Relaxed surfaces of LaPd (Pm-3m)

Miller indices refer to the conventional cell with roughly a = 3.7 Å. A slab's termination, or an adsorbate's site, needn't be the most stable one. Unless it was free, the lattice is the bulk crystal's, which may come from another functional.

A (110) slab (6 La and 6 Pd atoms), relaxed in r2SCAN:
12
Lattice="3.6685 0 0 0 5.1881 0 0 0 28.6102" pbc="T T F"
La 0 0 7.718
Pd 1.834 2.594 8.193
Pd 1.834 0 10.032
La 0 2.594 10.484
La 0 0 12.926
Pd 1.834 2.594 13.247
Pd 1.834 0 15.364
La 0 2.594 15.684
La 0 0 18.126
Pd 1.834 2.594 18.579
Pd 1.834 0 20.418
La 0 2.594 20.892

A (211) slab (10 La and 10 Pd atoms), relaxed in r2SCAN:
20
Lattice="5.1881 0 0 0 6.3541 0 0 0 29.1191" pbc="T T F"
La 0 2.691 7.785
Pd 0 5.845 8.126
La 2.594 6.29 9.103
Pd 2.594 3.014 9.416
Pd 0 1.479 10.395
La 0 4.458 10.922
La 2.594 2.063 12.181
Pd 2.594 5.278 12.426
La 0 0.15 13.847
Pd 0 3.374 13.788
Pd 2.594 0.862 15.331
La 2.594 4.086 15.272
Pd 0 5.312 16.693
La 0 2.173 16.938
La 2.594 6.132 18.197
Pd 2.594 2.757 18.724
Pd 0 1.222 19.703
La 0 4.3 20.016
Pd 2.594 4.745 20.993
La 2.594 1.545 21.334

A (221) slab (26 La and 26 Pd atoms), relaxed in r2SCAN with the first 26 atoms held:
52
Lattice="8.2031 0 0 -3.2812 9.8437 0 0 0 31.537" pbc="T T F"
Pd 4.102 1.367 12.1
Pd 2.461 6.289 12.1
La 4.922 4.375 12.711
La 3.281 9.297 12.711
Pd -0.82 2.461 13.323
Pd -2.461 7.383 13.323
La 1.641 0.547 13.934
La 0 5.469 13.934
Pd 2.461 3.555 14.546
Pd 0.82 8.477 14.546
La 4.922 1.641 15.157
La 3.281 6.562 15.157
Pd 5.742 4.648 15.768
Pd 4.102 9.57 15.768
La 0 2.734 16.38
La -1.641 7.656 16.38
Pd 2.461 0.82 16.991
Pd 0.82 5.742 16.991
La 3.281 3.828 17.603
La 1.641 8.75 17.603
Pd 5.742 1.914 18.214
Pd 4.102 6.836 18.214
La 0 0 18.826
La -1.641 4.922 18.826
Pd 0.82 3.008 19.437
Pd -0.82 7.93 19.437
La 4.768 9.834 8.03
Pd 0.956 2.624 8.841
Pd -1.028 8.247 8.836
La 3.437 1.035 8.989
La 1.362 5.96 8.979
Pd 2.612 8.939 9.77
Pd 3.708 4.086 9.893
La 6.536 2.517 10.24
La 4.957 6.878 10.216
Pd 0.723 0.211 10.756
Pd -0.606 5.329 11.065
La 1.634 3.194 11.602
La 0.023 8.269 11.55
La 1.647 6.103 19.935
La 3.259 1.028 19.987
Pd 3.887 3.968 20.472
Pd 2.558 9.086 20.781
La 6.527 2.419 21.321
La 4.949 6.78 21.297
Pd -0.426 5.211 21.644
Pd 0.67 0.358 21.767
La -0.156 8.262 22.548
La 1.919 3.337 22.558
Pd 4.309 1.05 22.701
Pd 2.325 6.673 22.696
La 3.435 9.307 23.507

A (111) slab (14 La and 14 Pd atoms), relaxed in r2SCAN:
28
Lattice="5.1881 0 0 0 8.986 0 0 0 30.4662" pbc="T T F"
Pd 0 0.024 8.408
La 0 2.93 8.8
La 2.594 7.56 8.757
Pd 2.594 1.578 9.999
Pd 0 5.933 10.008
La 2.594 4.509 11.028
La 0 8.968 11.144
Pd 0 3.014 11.756
Pd 2.594 7.465 11.768
La 2.594 1.52 13.065
La 0 5.967 13.062
Pd 2.594 4.477 14.303
Pd 0 8.985 14.365
La 0 2.995 15.233
La 2.594 7.488 15.233
Pd 0 5.992 16.101
Pd 2.594 1.513 16.163
La 0 0.024 17.404
La 2.594 4.471 17.402
Pd 0 2.977 18.71
Pd 2.594 7.512 18.698
La 0 6.009 19.322
La 2.594 1.482 19.439
Pd 0 0.058 20.458
Pd 2.594 4.413 20.467
La 0 3.061 21.667
La 2.594 7.417 21.709
Pd 0 5.967 22.058
